Relaxed surfaces of Ag3Si3Sn2P6 (I-43m)

Miller indices refer to the conventional cell with roughly a = 10.2 Å. A slab's termination, or an adsorbate's site, needn't be the most stable one. Unless it was free, the lattice is the bulk crystal's, which may come from another functional.

A (110) slab (12 Ag, 24 P, 12 Si and 8 Sn atoms), relaxed in r2SCAN with the first 21 atoms held:
56
Lattice="9.0132 0 0 -3.0044 8.4977 0 0 0 27.6716" pbc="T T F"
Sn 1.234 1.745 11.537
Si 4.507 3.187 12.719
P 6.77 3.189 12.737
Si 1.502 5.311 12.719
P 3.765 5.325 12.709
P 0.75 7.446 12.737
Ag 7.832 0.835 13.112
Ag -1.823 7.662 13.112
Sn 5.312 0 14.559
Ag 1.181 1.671 14.559
P 3.754 2.104 14.559
P 0.733 4.241 14.559
Sn -1.771 5.008 14.559
Ag 4.827 6.827 14.559
Ag 7.832 0.835 16.006
Ag -1.823 7.662 16.006
Si 4.507 3.187 16.399
P 6.77 3.189 16.382
Si 1.502 5.311 16.399
P 3.765 5.325 16.41
P 0.75 7.446 16.382
P 6.742 0.328 7
P -1.938 6.465 7
Sn 4.26 1.002 7.27
Sn -0.475 4.35 7.27
Ag 4.59 6.491 7.439
Ag 1.908 2.698 7.68
Ag 4.349 3.605 8.726
Ag 1.949 5.302 8.726
Si 7.436 1.045 8.952
P 6.862 3.241 8.991
Si -1.493 7.36 8.952
P 0.768 7.55 8.991
P 0.697 0.986 9.083
Sn 4.276 6.048 10.253
P 6.777 0.013 10.894
P 3.744 2.122 10.894
P 0.753 4.238 10.894
Si 7.504 4.263 10.883
P -2.247 6.393 10.894
Si 1.518 8.496 10.883
Sn 1.145 1.619 17.71
P 3.673 2.077 18.16
P 0.734 4.156 18.16
P 6.759 6.362 18.203
P 3.745 8.494 18.203
Si 7.5 4.219 18.291
Si 1.478 8.477 18.291
Sn 4.251 6.011 18.923
Si 7.601 1.274 19.814
Si -1.332 7.591 19.814
Ag 4.717 3.367 19.906
Ag 1.602 5.57 19.906
P 0.715 1.012 20.297
P 7.104 3.36 20.328
P 0.8 7.817 20.328

A (110) slab (12 Ag, 24 P, 12 Si and 8 Sn atoms), relaxed in r2SCAN:
56
Lattice="9.0132 0 0 -3.0044 8.4977 0 0 0 29.1318" pbc="T T F"
P 4.012 1.686 7.411
P 3.888 7.399 7.809
P 0.214 6.614 8.051
Sn 1.631 2.145 8.389
Si 1.781 8.161 8.359
P 6.934 3.265 8.811
Si 4.75 3.272 8.882
Si 1.462 4.963 8.937
P 3.679 5.52 9.041
Ag 7.995 0.854 9.326
Ag -1.604 7.636 9.553
Sn 7.187 4.952 10.697
Sn 5.347 0.282 10.847
P 3.776 2.388 10.804
Ag 4.911 6.857 10.905
P 0.662 4.281 10.959
Ag 1.191 1.717 11.096
Ag 7.671 0.955 12.345
Ag -1.847 7.687 12.428
P 0.709 7.624 12.616
Si 4.402 3.369 12.727
P 6.658 3.359 12.744
Si 1.403 5.475 12.702
P 3.663 5.5 12.779
Sn 1.075 1.917 13.898
Si 4.379 0.15 14.529
P 3.586 2.265 14.517
P 0.635 4.4 14.547
P 6.644 0.152 14.585
Si 7.383 4.399 14.603
P 6.591 6.514 14.615
Sn 4.08 6.166 15.234
Si 7.412 1.226 16.43
P 0.659 1.251 16.353
Si -1.607 7.618 16.405
P 0.649 7.607 16.388
P 6.718 3.375 16.516
Ag 4.162 3.438 16.704
Ag 1.662 5.203 16.787
Ag 4.196 5.966 18.036
P 6.671 0.032 18.173
Ag 1.906 2.609 18.226
Sn -0.662 4.531 18.285
P -2.233 6.637 18.328
Sn 4.183 0.703 18.435
Ag 4.405 3.388 19.579
Ag 1.986 5.103 19.805
P 0.674 1.271 20.091
Si 7.471 0.714 20.195
Si -1.258 7.521 20.25
P 0.925 7.514 20.321
Sn 4.635 6.394 20.743
Si -1.224 3.912 20.773
P 6.223 2.365 21.081
P 0.884 3.15 21.323
P -1.997 5.935 21.721

A (211) slab (18 Ag, 36 P, 18 Si and 12 Sn atoms), relaxed in r2SCAN with the first 35 atoms held:
84
Lattice="9.0132 0 0 0 14.7185 0 0 0 28.0539" pbc="T T F"
Ag 4.186 7.359 11.449
Sn 4.238 4.337 11.523
Sn 4.238 10.381 11.523
P 6.741 3.673 11.906
P 6.759 7.359 11.883
P 6.741 11.046 11.906
Ag 4.827 0 12.356
P 0.75 1.822 12.975
P 0.761 5.537 12.967
Si 7.511 5.519 12.965
P 0.761 9.182 12.967
Si 7.511 9.199 12.965
P 0.75 12.896 12.975
Ag 7.19 1.447 13.192
Ag 7.19 13.272 13.192
Sn 2.308 0 14.027
Si 1.502 3.68 14.027
P 3.765 3.673 14.011
P 3.737 7.359 14.019
Si 1.502 11.039 14.027
P 3.765 11.046 14.011
Sn 1.234 7.359 14.787
Ag 4.827 1.447 14.862
Ag 4.827 13.272 14.862
Si 4.507 5.519 15.089
P 6.77 5.509 15.103
Si 4.507 9.199 15.089
P 6.77 9.21 15.103
Ag 7.19 0 15.698
Sn 7.242 3.022 15.772
Sn 7.242 11.697 15.772
P 0.75 0 16.131
P 0.733 3.686 16.155
P 0.733 11.032 16.155
Ag 7.832 7.359 16.605
P 4.055 0 7.42
Sn 1.602 2.746 7.424
Sn 1.602 11.972 7.424
P 3.921 3.707 7.558
P 3.921 11.011 7.558
Ag 1.621 0 7.673
P 7.048 5.523 8.512
P 7.048 9.195 8.512
Si 4.532 1.871 8.635
Si 4.532 12.847 8.635
P 6.798 1.862 8.743
P 6.798 12.856 8.743
Ag 4.578 5.631 9.064
Ag 4.578 9.087 9.064
Si 7.522 3.755 9.748
Sn 8.338 7.359 9.728
Si 7.522 10.964 9.748
P 0.786 3.695 9.751
P 0.786 11.023 9.751
P 0.674 0 9.941
Sn 7.154 0 10.477
Ag 1.833 5.911 10.562
Ag 1.833 8.807 10.562
P 3.792 1.847 10.844
P 3.792 12.871 10.844
Si 1.542 1.882 10.859
Si 1.542 12.837 10.859
P 3.771 1.829 17.214
Si 1.524 1.858 17.231
Ag 1.274 5.919 17.245
Ag 1.274 8.799 17.245
Si 1.524 12.861 17.231
P 3.771 12.889 17.214
P 3.816 5.507 17.261
P 3.816 9.211 17.261
P 6.566 3.648 18.333
P 6.566 11.071 18.333
P 6.675 0 18.36
Si 4.287 3.639 18.518
Si 4.287 11.08 18.518
Sn 4.978 7.359 18.684
Si 7.743 1.874 18.818
Ag 7.543 5.899 18.791
Ag 7.543 8.82 18.791
Si 7.743 12.844 18.818
Sn 4.076 0 19.088
P 0.803 2.304 19.345
P 0.803 12.415 19.345
Ag 1.267 0 19.895

A (100) slab (12 Ag, 24 P, 12 Si and 8 Sn atoms), relaxed in r2SCAN with the first 22 atoms held:
56
Lattice="10.4076 0 0 0 10.4076 0 0 0 24.0792" pbc="T T F"
Si 2.602 0 10.358
Si 7.806 0 10.358
Si 0 2.602 10.358
Ag 5.204 3.158 10.358
Ag 3.158 5.204 10.358
Ag 7.25 5.204 10.358
Ag 5.204 7.25 10.358
Si 0 7.806 10.358
P 3.895 1.318 11.666
P 9.099 1.308 11.675
P 1.318 3.895 11.666
P 9.09 6.512 11.666
P 1.308 9.099 11.675
P 6.512 9.09 11.666
Ag 5.204 5.204 12.404
Sn 7.341 3.067 12.494
Sn 3.067 7.341 12.494
Si 5.204 0 12.959
Si 0 5.204 12.959
Sn 2.137 2.137 13.425
Sn 8.271 8.271 13.425
Ag 0 0 13.515
Sn 8.137 2.069 7.163
Sn 1.781 8.611 7.41
Si 5.054 0.06 7.603
Ag 10.213 0.222 7.862
Sn 3.835 2.525 7.941
Sn 7.329 7.161 7.865
Si 9.525 5.717 8.356
Ag 5.21 5.127 8.462
P 1.17 6.506 8.927
P 6.476 1.251 8.986
P 1.524 1.498 9.029
P 8.974 3.706 9.027
P 8.928 8.945 9.041
P 3.814 9.082 9
P 3.896 3.885 13.92
P 6.518 6.516 13.923
P 6.455 1.358 14.349
P 9.037 3.956 14.339
P 1.367 6.449 14.345
P 3.957 9.043 14.343
Ag 0.03 2.062 15.442
Ag 8.342 10.365 15.447
Ag 2.061 0.03 15.454
Si 4.998 2.757 15.474
Si 2.769 4.997 15.467
Si 7.642 5.41 15.472
Si 5.412 7.643 15.469
Ag 10.374 8.338 15.453
P 3.375 1.852 16.803
P 1.85 3.368 16.776
P 6.014 4.391 16.789
P 4.398 6.01 16.788
P 8.557 7.025 16.802
P 7.039 8.553 16.789

A (321) slab (24 Ag, 48 P, 24 Si and 16 Sn atoms), relaxed in r2SCAN with the first 50 atoms held:
112
Lattice="9.0132 0 0 -3.0044 22.4829 0 0 0 27.8079" pbc="T T F"
Ag 1.823 4.845 11.669
P 0.761 10.034 11.801
Si 7.511 10.037 11.818
P 6.77 15.64 11.817
Si 4.507 15.658 11.818
Ag 1.823 7.687 12.216
Sn 4.238 3.127 12.265
Ag 1.823 21.193 12.263
P 6.741 2.402 12.516
P 0.733 13.652 12.506
P -2.254 19.286 12.526
Ag 4.186 6.108 12.763
Ag 4.186 19.614 12.81
P 0.75 0.383 13.215
P 6.759 6.026 13.189
Si 1.502 11.643 13.209
P 3.765 11.63 13.22
Si -1.502 17.264 13.209
P 0.761 17.273 13.194
Sn -1.771 13.507 13.259
Sn 4.238 9.061 13.407
Ag 4.186 22.456 13.357
P 0.761 4.031 13.91
Si 7.511 4.015 13.904
P 6.741 9.641 13.909
Si 1.502 15.256 13.904
P 3.765 15.264 13.92
Sn -0.697 20.877 13.904
Ag 1.823 19.298 14.451
Si 1.502 2.007 14.599
P 3.765 2.004 14.582
P 0.761 7.611 14.598
Si 7.511 7.628 14.599
Ag 4.827 13.163 15.045
Sn 4.238 17.58 15.046
Ag 1.823 22.14 14.998
P 3.737 5.622 15.287
P 0.75 11.257 15.308
P 6.741 16.855 15.297
Ag 4.186 20.561 15.545
Ag 7.19 11.584 15.592
Si 4.507 3.613 15.99
P 6.77 3.6 16.002
Sn 1.234 5.477 16.041
Si 1.502 9.234 15.99
P 3.765 9.244 15.975
P 0.75 14.836 15.997
P -2.254 20.479 15.97
Ag -1.823 14.426 16.139
Sn 7.242 1.032 16.188
P 1.173 22.27 7.415
Sn 1.513 2.44 7.898
Ag -1.177 22.099 7.857
P 3.847 3.389 8.215
P 3.768 20.033 8.192
P -2.21 18.393 8.672
Si 1.695 20.581 8.709
P 6.797 1.392 8.995
Si 4.537 1.46 8.973
Si 4.682 18.359 9.262
P 7.052 4.927 9.538
P 3.869 10.519 9.626
Sn 1.54 11.481 9.715
Ag -1.329 16.372 9.706
P -2.382 21.722 9.887
Ag 4.575 4.915 10.105
P 4.072 14.134 10.225
P 7.006 8.52 10.286
Ag 1.622 14.244 10.294
P 0.781 2.876 10.4
Si 7.526 2.968 10.429
Si -1.558 19.679 10.395
Sn 4.068 21.726 10.371
P 0.721 19.655 10.478
Sn 1.27 17.07 10.608
Ag 4.528 8.322 10.739
P 3.778 0.849 11.092
Sn -0.679 6.482 11.102
Si 4.537 12.057 11.071
Si 1.516 0.893 11.157
P 6.802 12.068 11.153
P 3.754 17.695 11.158
P 0.728 1.593 16.666
P 6.749 7.324 16.697
Si -1.488 18.447 16.688
P 0.761 18.477 16.678
Si 4.481 7.215 16.782
Ag 4.803 11.299 17.044
Sn 2.077 12.725 17.016
P 3.535 16.441 17.439
Si -1.482 22.093 17.391
P 0.762 22.067 17.359
Ag 4.591 14.183 17.486
Si 1.263 16.431 17.564
Ag 7.95 5.38 17.691
Sn 7.343 9.668 17.659
P 3.829 3.235 18.119
Ag 1.312 3.661 18.144
P 0.812 9.23 18.112
P 3.652 20.035 18.144
Si 4.719 18.108 18.2
Ag 1.539 6.834 18.51
P -2.221 17.593 18.663
P 6.55 1.115 18.807
P 4.015 7.059 18.925
Sn 1.061 19.922 18.865
Si 4.735 21.78 18.935
Si 4.281 1.135 18.96
Ag 7.708 3.217 19.271
Sn 5.441 4.973 19.314
P -2.21 22.116 19.544
Ag -1.756 19.748 19.646
